Relaxed structures: F-43m GaP(110) on C2221 Y3TaO7(100)

4 cells of GaP(110) on 1 of Y3TaO7(100), with [1-10] along [001]; the film is strained by −3.4% and −3.7% in the plane and +2.3% along its normal. The learned potential PET-MAD placed the film on the substrate, for up to three pairs of terminations. DFT then relaxed up to 6 Å on each side of the interface, with the rest of the substrate held and the rest of the film rigid, and the same atoms of each slab alone.

The interface (40 Ga, 70 O, 40 P, 10 Ta and 30 Y atoms), relaxed in r2SCAN+rVV10:
190
Lattice="7.4245 0 0 0 10.4666 0 0 0 51.84" pbc="T T F"
O 3.774 9.032 6.574
Y 2.032 7.79 6.816
Y 5.387 7.5 6.93
O 0.135 6.504 7
O 3.511 6.337 7.069
O 4.539 3.683 7.579
O 5.846 8.801 8.447
O 1.843 4.64 8.473
Ta 3.817 4.973 8.518
Y 3.717 10.335 8.494
O 1.893 1.14 8.586
O 5.585 5.987 8.632
O 1.731 8.833 8.589
Ta 0.07 5.366 8.672
O 5.502 1.006 8.873
Y 7.42 10.43 8.997
O 7.055 3.767 9.557
Y 1.805 2.714 10.104
O 3.789 3.909 10.182
O 0.275 6.437 10.152
O 3.564 6.517 10.152
Y 5.551 7.633 10.363
Y 5.457 2.421 10.504
Y 1.97 7.976 10.635
O 0.203 1.313 10.841
O 3.978 9.224 10.782
O 7.219 9.139 10.854
O 3.346 1.372 11.051
Y 3.68 5.197 12.107
Ta 0 0 12.339
Ta 3.712 0 12.323
O 5.568 0.704 12.331
O 5.568 3.781 12.331
O 1.856 3.882 12.331
O 5.568 6.585 12.331
O 1.856 6.686 12.331
O 1.856 9.762 12.331
Y 0 5.233 12.526
O 0.308 1.335 13.703
O 7.117 9.132 13.703
O 3.524 1.288 13.855
O 3.9 9.179 13.855
Y 5.622 2.433 14.066
Y 1.802 8.034 14.066
Y 1.91 2.801 14.322
Y 5.515 7.666 14.322
O 7.236 3.945 14.533
O 0.188 6.521 14.533
O 4.02 3.898 14.684
O 3.405 6.568 14.684
Y 3.712 0 15.862
Ta 3.712 5.233 16.049
O 5.568 1.351 16.057
O 1.856 1.453 16.057
O 1.856 4.529 16.057
Ta 0 5.233 16.064
O 5.568 5.938 16.057
O 5.568 9.014 16.057
O 1.856 9.116 16.057
Y 0 0 16.252
O 7.117 3.898 17.429
O 0.308 6.568 17.429
O 3.9 3.945 17.58
O 3.524 6.521 17.58
Y 1.802 2.801 17.791
Y 5.622 7.666 17.791
Y 5.515 2.433 18.047
Y 1.91 8.034 18.047
O 0.188 1.288 18.259
O 7.236 9.179 18.259
O 3.405 1.335 18.41
O 4.02 9.132 18.41
Y 3.712 5.233 19.587
O 1.823 6.663 19.749
Ta 0.015 0.032 19.788
O 5.571 0.651 19.791
O 5.533 3.775 19.848
O 5.612 6.584 19.763
O 1.846 9.72 19.787
Ta 3.699 10.457 19.762
O 1.903 3.849 19.883
Y 0.033 5.183 20.05
O 0.362 1.392 21.053
O 3.503 1.288 21.273
O 3.927 9.128 21.255
O 7.182 9.208 21.322
Y 1.766 7.964 21.489
Y 5.625 2.374 21.582
Y 5.616 7.642 21.735
O 3.515 6.402 21.824
Y 1.927 2.726 22.025
O 0.174 6.422 21.958
O 7.253 3.821 22.164
O 4.085 3.699 22.573
Y 3.72 10.441 23.158
O 5.651 1.044 23.263
Ta 3.671 5.383 23.351
O 1.803 1.161 23.5
O 5.582 5.822 23.527
O 1.957 8.914 23.498
O 1.906 4.633 23.578
O 5.363 8.826 23.606
Y 0.006 10.355 23.555
Ta 7.418 5.016 23.686
O 0.301 6.667 24.658
O 3.533 6.674 24.794
Y 5.74 7.497 25.166
O 7.106 4.04 25.255
Y 1.803 7.93 25.398
O 7.308 9.073 25.665
P 1.76 0.691 27.098
P 5.337 0.725 27.086
Ga 7.214 4.419 27.132
P 1.64 5.802 27.328
P 5.373 5.793 27.385
Ga 7.241 9.922 27.37
Ga 3.492 4.651 27.825
Ga 3.571 9.987 27.812
P 7.255 3.083 29.145
Ga 1.666 1.683 29.247
Ga 5.41 1.703 29.241
P 7.246 8.42 29.25
Ga 1.613 6.966 29.344
P 3.531 3.037 29.415
Ga 5.443 6.992 29.37
P 3.526 8.298 29.373
Ga 7.249 4.29 31.215
P 1.663 0.488 31.273
P 5.397 0.491 31.265
Ga 3.532 4.374 31.326
P 1.653 5.703 31.3
P 5.416 5.698 31.303
Ga 3.529 9.61 31.322
Ga 7.242 9.581 31.284
Ga 1.675 1.731 33.255
Ga 5.387 1.731 33.255
P 3.532 3.086 33.255
P 7.244 3.086 33.255
Ga 1.675 6.964 33.255
Ga 5.387 6.964 33.255
P 3.532 8.32 33.255
P 7.244 8.32 33.255
P 1.676 0.47 35.221
P 5.388 0.47 35.221
Ga 3.531 4.348 35.221
Ga 7.244 4.348 35.221
P 1.676 5.703 35.221
P 5.388 5.703 35.221
Ga 3.531 9.581 35.221
Ga 7.244 9.581 35.221
Ga 1.675 1.731 37.187
Ga 5.387 1.731 37.187
P 3.532 3.086 37.188
P 7.244 3.086 37.188
Ga 1.675 6.964 37.187
Ga 5.387 6.964 37.187
P 3.532 8.32 37.188
P 7.244 8.32 37.188
P 1.676 0.47 39.154
P 5.388 0.47 39.154
Ga 3.531 4.348 39.153
Ga 7.244 4.348 39.153
P 1.676 5.703 39.154
P 5.388 5.703 39.154
Ga 3.531 9.581 39.153
Ga 7.244 9.581 39.153
Ga 1.679 1.754 41.085
Ga 5.391 1.754 41.085
P 3.534 3.114 41.138
P 7.246 3.114 41.138
Ga 1.679 6.987 41.085
Ga 5.391 6.987 41.085
P 3.534 8.347 41.138
P 7.246 8.347 41.138
P 1.681 0.478 43.044
P 5.393 0.478 43.044
P 1.681 5.711 43.044
P 5.393 5.711 43.044
Ga 3.538 4.348 43.166
Ga 7.25 4.348 43.166
Ga 3.538 9.581 43.166
Ga 7.25 9.581 43.166
Ga 1.676 2.119 44.658
Ga 5.388 2.119 44.658
Ga 1.676 7.353 44.658
Ga 5.388 7.353 44.658
P 3.533 3.277 45.288
P 7.245 3.277 45.288
P 3.533 8.511 45.288
P 7.245 8.511 45.288

The strained slab of F-43m GaP(110) alone (40 Ga and 40 P atoms), relaxed in r2SCAN+rVV10:
80
Lattice="7.4245 0 0 0 10.4666 0 0 0 32" pbc="T T F"
P 1.676 0.669 6.896
P 5.388 0.669 6.896
P 1.676 5.902 6.896
P 5.388 5.902 6.896
Ga 3.532 4.745 7.538
Ga 7.244 4.744 7.538
Ga 3.532 9.978 7.538
Ga 7.244 9.978 7.538
Ga 1.677 1.724 9.023
Ga 5.389 1.724 9.022
Ga 1.677 6.957 9.022
Ga 5.389 6.957 9.022
P 3.533 3.095 9.143
P 7.246 3.095 9.144
P 3.533 8.328 9.143
P 7.246 8.328 9.143
P 1.677 0.502 11.055
P 5.39 0.502 11.055
Ga 3.534 4.369 11.11
Ga 7.246 4.369 11.11
P 1.677 5.736 11.055
P 5.39 5.736 11.055
Ga 3.534 9.602 11.11
Ga 7.246 9.602 11.11
Ga 1.676 1.736 13.05
Ga 5.388 1.736 13.05
P 3.533 3.092 13.051
P 7.245 3.092 13.051
Ga 1.676 6.97 13.05
Ga 5.388 6.97 13.05
P 3.533 8.325 13.051
P 7.245 8.325 13.051
P 1.677 0.475 15.017
P 5.389 0.475 15.017
Ga 3.532 4.353 15.017
Ga 7.245 4.353 15.017
P 1.677 5.708 15.017
P 5.389 5.708 15.017
Ga 3.532 9.586 15.017
Ga 7.245 9.586 15.017
Ga 1.676 1.736 16.983
Ga 5.388 1.736 16.983
P 3.533 3.092 16.983
P 7.245 3.092 16.983
Ga 1.676 6.97 16.983
Ga 5.388 6.97 16.983
P 3.533 8.325 16.983
P 7.245 8.325 16.983
P 1.677 0.475 18.949
P 5.389 0.475 18.949
Ga 3.532 4.353 18.949
Ga 7.245 4.353 18.949
P 1.677 5.708 18.949
P 5.389 5.708 18.949
Ga 3.532 9.586 18.949
Ga 7.245 9.586 18.949
Ga 1.68 1.76 20.881
Ga 5.392 1.76 20.881
P 3.535 3.119 20.934
P 7.247 3.119 20.934
Ga 1.68 6.993 20.881
Ga 5.392 6.993 20.881
P 3.535 8.353 20.934
P 7.247 8.353 20.934
P 1.682 0.483 22.839
P 5.394 0.483 22.839
P 1.682 5.717 22.839
P 5.394 5.717 22.839
Ga 3.539 4.354 22.961
Ga 7.251 4.354 22.961
Ga 3.539 9.587 22.961
Ga 7.251 9.587 22.961
Ga 1.677 2.125 24.453
Ga 5.389 2.125 24.453
Ga 1.677 7.358 24.453
Ga 5.389 7.358 24.453
P 3.534 3.283 25.083
P 7.246 3.283 25.083
P 3.534 8.516 25.083
P 7.246 8.516 25.083

The interface (40 Ga, 70 O, 40 P, 10 Ta and 30 Y atoms), relaxed in r2SCAN+rVV10:
190
Lattice="7.4245 0 0 0 10.4666 0 0 0 51.84" pbc="T T F"
O 0.417 5.603 6.801
Y 1.812 3.133 7.011
O 3.75 4.046 7.088
Y 1.044 7.568 7.399
O 2.958 6.765 7.555
O 7.15 3.183 7.802
O 2.068 1.515 8.305
O 5.77 9.064 8.411
Ta 7.237 4.912 8.495
Ta 3.646 5.288 8.494
O 5.526 5.796 8.572
O 1.766 9.24 8.632
O 1.81 4.463 8.748
Y 3.766 0.016 8.907
O 5.46 1.238 8.897
Y 7.321 0.11 8.958
O 0.405 6.81 9.328
O 3.897 3.983 10.109
Y 5.637 7.655 10.075
O 3.588 6.558 10.188
Y 1.845 2.888 10.378
O 7.236 4.234 10.358
Y 5.592 2.62 10.534
Y 1.927 7.981 10.577
O 0.251 1.337 10.821
O 4.019 9.201 10.832
O 7.19 9.177 10.838
O 3.355 1.291 10.926
Y 3.761 5.263 12.098
Ta 0 0 12.342
Ta 3.712 0 12.327
O 5.568 0.704 12.335
O 5.568 3.781 12.335
O 1.856 3.882 12.335
O 5.568 6.585 12.335
O 1.856 6.686 12.335
O 1.856 9.762 12.335
Y 0 5.233 12.53
O 0.308 1.335 13.707
O 7.117 9.132 13.707
O 3.524 1.288 13.858
O 3.9 9.179 13.858
Y 5.622 2.433 14.069
Y 1.802 8.034 14.069
Y 1.91 2.801 14.325
Y 5.515 7.666 14.325
O 7.236 3.945 14.537
O 0.188 6.521 14.537
O 4.02 3.898 14.688
O 3.405 6.568 14.688
Y 3.712 0 15.865
O 5.568 1.351 16.06
O 1.856 1.453 16.06
O 1.856 4.529 16.06
Ta 0 5.233 16.068
Ta 3.712 5.233 16.053
O 5.568 5.938 16.06
O 5.568 9.014 16.06
O 1.856 9.116 16.06
Y 0 0 16.255
O 7.117 3.898 17.433
O 0.308 6.568 17.433
O 3.9 3.945 17.584
O 3.524 6.521 17.584
Y 1.802 2.801 17.795
Y 5.622 7.666 17.795
Y 5.515 2.433 18.051
Y 1.91 8.034 18.051
O 0.188 1.288 18.262
O 7.236 9.179 18.262
O 3.405 1.335 18.414
O 4.02 9.132 18.414
Y 3.712 5.233 19.591
O 1.859 6.64 19.742
Ta 0.006 0.02 19.762
Ta 3.717 0.011 19.766
O 5.572 0.728 19.788
O 1.832 3.835 19.793
O 5.607 3.77 19.759
O 5.586 6.591 19.775
O 1.855 9.765 19.798
Y 0.024 5.211 19.954
O 0.292 1.327 21.198
O 7.1 9.2 21.195
O 3.483 1.333 21.285
O 3.98 9.213 21.282
Y 5.544 2.534 21.528
Y 1.862 7.935 21.52
Y 5.543 7.646 21.774
Y 1.89 2.857 21.947
O 3.912 4.068 21.901
O 7.245 4.003 21.951
O 0.177 6.546 22
O 3.522 6.634 22.105
Y 0.115 10.463 23.128
Y 3.57 10.46 23.158
O 1.824 9.147 23.276
O 5.579 1.239 23.45
O 1.833 1.345 23.524
O 1.867 4.863 23.513
Ta 0 5.228 23.532
Ta 3.739 5.237 23.49
O 5.588 6.027 23.488
O 5.6 8.926 23.684
O 4.118 3.667 24.471
O 7.041 3.688 24.515
Y 5.569 2.466 25.241
Y 5.584 7.541 25.224
O 0.046 6.395 25.251
O 3.707 6.396 25.253
P 1.878 9.711 26.847
P 1.876 4.081 26.947
Ga 0.169 5.577 26.977
Ga 3.581 5.579 26.965
P 5.587 9.945 26.958
P 5.586 4.46 27.236
Ga 0.143 0.449 27.656
Ga 3.609 0.448 27.664
P 0.044 7.145 28.887
P 3.708 7.141 28.886
Ga 1.878 8.541 28.988
Ga 5.587 8.505 29.01
Ga 1.876 3.415 29.131
Ga 5.589 3.372 29.216
P 0.037 2.016 29.286
P 3.716 2.018 29.288
Ga 0.021 6.016 31.004
Ga 3.732 6.016 31.003
P 1.877 9.749 31.036
P 5.589 9.746 31.032
Ga 0.024 0.64 31.149
Ga 3.729 0.64 31.15
P 1.876 4.649 31.096
P 5.589 4.651 31.135
P 0.021 1.973 33.047
P 3.733 1.973 33.047
Ga 1.876 3.328 33.047
Ga 5.588 3.328 33.047
P 0.021 7.206 33.047
P 3.733 7.206 33.047
Ga 1.876 8.561 33.047
Ga 5.588 8.561 33.047
Ga 0.02 0.711 35.013
Ga 3.732 0.711 35.013
P 1.877 4.589 35.013
P 5.589 4.589 35.013
Ga 0.02 5.945 35.013
Ga 3.732 5.945 35.013
P 1.877 9.823 35.013
P 5.589 9.823 35.013
P 0.021 1.973 36.979
P 3.733 1.973 36.979
Ga 1.876 3.328 36.979
Ga 5.588 3.328 36.979
P 0.021 7.206 36.979
P 3.733 7.206 36.979
Ga 1.876 8.561 36.979
Ga 5.588 8.561 36.979
Ga 0.02 0.711 38.945
Ga 3.732 0.711 38.945
P 1.877 4.589 38.945
P 5.589 4.589 38.945
Ga 0.02 5.945 38.945
Ga 3.732 5.945 38.945
P 1.877 9.823 38.945
P 5.589 9.823 38.945
P 0.022 1.945 40.93
P 3.735 1.945 40.93
Ga 1.879 3.305 40.877
Ga 5.592 3.305 40.877
P 0.022 7.178 40.93
P 3.735 7.178 40.93
Ga 1.879 8.538 40.877
Ga 5.592 8.538 40.877
P 1.881 4.581 42.836
P 5.594 4.581 42.836
P 1.881 9.814 42.836
P 5.594 9.814 42.836
Ga 0.026 0.711 42.957
Ga 3.738 0.711 42.957
Ga 0.026 5.944 42.957
Ga 3.738 5.944 42.957
Ga 1.877 2.939 44.45
Ga 5.589 2.939 44.45
Ga 1.877 8.173 44.45
Ga 5.589 8.173 44.45
P 0.021 1.782 45.08
P 3.734 1.782 45.08
P 0.021 7.015 45.08
P 3.734 7.015 45.08
